Relaxed structures: Pnma SrSnO3(010) on Fm-3m CaSe(100)

1 cell of SrSnO3(010) on 2 of CaSe(100), with [100] along [001]; the film is strained by +3.5% and +3.5% in the plane and −2.1% along its normal. The learned potential PET-MAD placed the film on the substrate, for up to three pairs of terminations. DFT then relaxed up to 6 Å on each side of the interface, with the rest of the substrate held and the rest of the film rigid, and the same atoms of each slab alone.

The interface (14 Ca, 30 O, 14 Se, 10 Sn and 10 Sr atoms), relaxed in r2SCAN+rVV10:
78
Lattice="4.1864 4.1864 0 -4.1864 4.1864 0 0 0 51.2" pbc="T T F"
Se -2.093 2.092 6.582
Se -2.093 6.279 6.582
Ca -4.186 4.185 6.694
Ca 0.001 4.185 6.694
Ca -2.093 2.093 9.547
Ca 2.094 2.093 9.547
Se -0.002 4.186 9.588
Se 4.185 4.186 9.588
Ca 0 0 12.526
Se -2.093 2.093 12.526
Se 2.093 2.093 12.526
Ca 0 4.186 12.526
Se 0 0 15.486
Ca -2.093 2.093 15.486
Ca 2.093 2.093 15.486
Se 0 4.186 15.486
Ca 0 0 18.447
Se -2.093 2.093 18.447
Se 2.093 2.093 18.447
Ca 0 4.186 18.447
Ca -2.091 6.275 21.335
Ca 2.088 6.282 21.335
Se 0.008 4.177 21.456
Se 4.176 4.195 21.457
Se -2.177 2.186 24.237
Se -2.003 6.192 24.237
Ca -0.053 0.087 24.862
Ca 0.091 4.137 24.873
O 0.004 2.522 26.626
O 2.522 4.189 26.618
Sn 2.084 2.089 26.805
Sn 2.091 6.269 26.805
O -2.483 4.19 26.993
O 0.005 5.885 26.988
O -1.744 1.883 28.782
O 1.893 2.448 28.782
Sr -0.116 4.071 28.794
Sr -0.115 8.256 28.792
O -2.286 4.185 30.462
O -0.001 6.084 30.472
Sn -2.092 6.269 30.758
Sn 2.084 6.279 30.758
O -0.005 2.277 31.034
O 2.277 4.18 31.042
Sr 0.09 0.121 32.728
Sr 0.117 4.267 32.727
O -1.873 5.884 32.727
O 1.716 6.52 32.727
O -0.01 2.315 34.424
O 2.318 4.175 34.414
Sn -2.102 6.269 34.706
Sn 2.084 6.27 34.706
O -2.33 4.178 35
O -0.007 6.036 34.986
O -1.733 1.833 36.684
O 1.857 2.469 36.684
Sr -0.139 4.081 36.686
Sr -0.109 8.231 36.685
O -2.327 4.178 38.37
O -0.008 6.037 38.383
Sn -2.101 6.269 38.663
Sn 2.084 6.269 38.663
O -0.01 2.314 38.944
O 2.314 4.175 38.956
Sr 0.099 0.131 40.598
Sr 0.13 4.285 40.596
O -1.875 5.865 40.639
O 1.691 6.508 40.639
O -0.016 2.348 42.302
O 2.35 4.169 42.299
Sn -2.109 6.241 42.622
Sn 2.056 6.262 42.623
O -2.402 4.17 42.882
O -0.017 5.969 42.872
Sr -0.085 3.908 44.349
Sr 3.908 4.096 44.352
O -1.736 1.908 44.584
O 1.913 2.455 44.582

The strained slab of Pnma SrSnO3(010) alone (30 O, 10 Sn and 10 Sr atoms), relaxed in r2SCAN+rVV10:
50
Lattice="4.1864 4.1864 0 -4.1864 4.1864 0 0 0 32" pbc="T T F"
O 2.116 4.164 7.05
O -0.018 2.108 7.075
Sn 2.042 2.092 7.208
Sn 2.093 6.223 7.207
O -2.142 4.167 7.396
O -0.015 6.226 7.392
Sr -0.062 4.115 9.068
Sr 4.115 4.12 9.062
O -1.802 1.846 9.16
O 1.872 2.405 9.16
O -2.323 4.183 10.822
O -0.003 6.044 10.839
Sn -2.103 2.102 11.132
Sn -2.081 6.269 11.132
O -0.007 2.301 11.392
O 2.302 4.178 11.407
Sr 0.091 0.123 13.099
Sr 0.119 4.269 13.098
O -1.872 5.886 13.098
O 1.717 6.522 13.098
O -0.008 2.317 14.795
O 2.319 4.176 14.785
Sn -2.1 6.271 15.077
Sn 2.085 6.272 15.076
O -2.329 4.18 15.371
O -0.006 6.038 15.357
O -1.732 1.835 17.055
O 1.858 2.471 17.055
Sr -0.138 4.083 17.057
Sr -0.108 8.233 17.056
O -2.325 4.18 18.741
O -0.006 6.039 18.753
Sn -2.1 6.271 19.034
Sn 2.086 6.271 19.034
O -0.008 2.316 19.315
O 2.316 4.177 19.327
Sr 0.101 0.133 20.969
Sr 0.131 4.287 20.966
O -1.873 5.867 21.01
O 1.692 6.51 21.01
O -0.014 2.35 22.673
O 2.351 4.171 22.67
Sn -2.108 6.243 22.993
Sn 2.058 6.264 22.994
O -0.016 5.971 23.243
O -2.4 4.172 23.253
Sr -0.083 3.909 24.72
Sr 3.91 4.098 24.723
O -1.734 1.91 24.955
O 1.914 2.457 24.953

The interface (14 Ca, 30 O, 14 Se, 10 Sn and 10 Sr atoms), relaxed in r2SCAN+rVV10:
78
Lattice="4.1864 4.1864 0 -4.1864 4.1864 0 0 0 51.2" pbc="T T F"
Se -2.093 2.092 6.504
Se -2.093 6.279 6.504
Ca -4.186 4.185 6.616
Ca 0.001 4.185 6.616
Ca -2.093 2.093 9.469
Ca 2.094 2.093 9.469
Se -0.002 4.186 9.511
Se 4.185 4.186 9.511
Ca 0 0 12.448
Se -2.093 2.093 12.448
Se 2.093 2.093 12.448
Ca 0 4.186 12.448
Se 0 0 15.408
Ca -2.093 2.093 15.408
Ca 2.093 2.093 15.408
Se 0 4.186 15.408
Ca 0 0 18.369
Se -2.093 2.093 18.369
Se 2.093 2.093 18.369
Ca 0 4.186 18.369
Se -0.004 0.011 21.341
Ca -2.099 2.101 21.298
Se 0.008 4.181 21.341
Ca -2.084 6.277 21.298
Se -2.05 6.259 24.198
Se 2.058 6.313 24.199
Ca -0.023 0.041 24.422
Ca 0.029 4.157 24.423
O -0.15 0.277 26.747
O 0.182 3.947 26.747
Sr -1.992 2.021 27.119
Sr 1.959 2.139 27.118
O -0.057 6.286 28.517
O -2.092 4.133 28.585
Sn -4.166 4.178 28.743
Sn -0.007 4.216 28.742
O 0.054 2.097 29.043
O 2.093 4.246 28.996
O -0.338 4.446 30.737
O 0.212 7.995 30.737
Sr -1.989 2.184 30.784
Sr 2.18 2.205 30.78
O 0.23 2.092 32.417
O 2.089 4.419 32.428
Sn -0.004 4.187 32.709
Sn 4.183 4.187 32.709
O -2.095 3.953 32.99
O -0.232 6.282 33.004
O -0.231 0.387 34.687
O 0.365 3.937 34.687
Sr -2.197 6.149 34.688
Sr 1.959 6.186 34.689
O -2.096 3.955 36.386
O -0.229 6.282 36.373
Sn -0.004 4.187 36.666
Sn 4.183 4.187 36.666
O 2.089 4.418 36.947
O 0.226 2.092 36.959
Sr -1.97 2.184 38.645
Sr 2.188 2.225 38.645
O -0.373 4.438 38.645
O 0.225 7.988 38.645
O 0.23 2.092 40.331
O 2.089 4.419 40.342
Sn -4.174 4.184 40.612
Sn -0.006 4.2 40.613
O -2.094 3.933 40.898
O -0.253 6.283 40.917
O -0.213 0.325 42.582
O 0.3 3.953 42.582
Sr 2.015 2.034 42.692
Sr 2.033 6.208 42.686
O -2.104 4.143 44.359
O -0.039 6.271 44.357
Sn -0.001 4.14 44.543
Sn 4.139 4.19 44.541
O 0.027 2.078 44.694
O 2.077 4.209 44.671

The strained slab of Pnma SrSnO3(010) alone (30 O, 10 Sn and 10 Sr atoms), relaxed in r2SCAN+rVV10:
50
Lattice="4.1864 4.1864 0 -4.1864 4.1864 0 0 0 32" pbc="T T F"
O -0.167 0.396 7.051
O 0.386 4.025 7.05
Sr 1.82 2.026 7.282
Sr 2.019 6.016 7.283
O -2.098 3.894 8.757
O -0.3 6.283 8.751
Sn -0.027 4.188 9.006
Sn -0.006 8.353 9.006
O 0.258 2.097 9.336
O 2.089 4.452 9.334
Sr -1.95 2.21 11.032
Sr 2.202 2.245 11.03
O -0.392 4.433 10.996
O 0.23 7.981 10.996
O 0.235 2.102 12.676
O 2.095 4.428 12.686
Sn 0.003 0.01 12.968
Sn 0.002 4.197 12.967
O -2.089 3.963 13.248
O -0.226 6.292 13.262
O -0.225 0.396 14.946
O 0.371 3.946 14.946
Sr -2.191 6.158 14.947
Sr 1.965 6.195 14.948
O -2.09 3.964 16.645
O -0.223 6.291 16.632
Sn 0.003 0.01 16.925
Sn 0.002 4.196 16.925
O 0.232 2.102 17.218
O 2.094 4.427 17.206
Sr -1.965 2.194 18.904
Sr 2.194 2.235 18.904
O -0.367 4.447 18.903
O 0.231 7.997 18.903
O 0.235 2.102 20.59
O 2.095 4.428 20.601
Sn -4.168 4.193 20.871
Sn 0 4.21 20.871
O -2.088 3.942 21.157
O -0.247 6.293 21.176
O -0.207 0.334 22.84
O 0.305 3.962 22.841
Sr 2.039 6.217 22.945
Sr 2.02 2.044 22.951
O -2.099 4.153 24.617
O -0.033 6.28 24.616
Sn 0.004 4.149 24.802
Sn 4.145 4.199 24.8
O 2.083 4.218 24.93
O 0.033 2.088 24.953
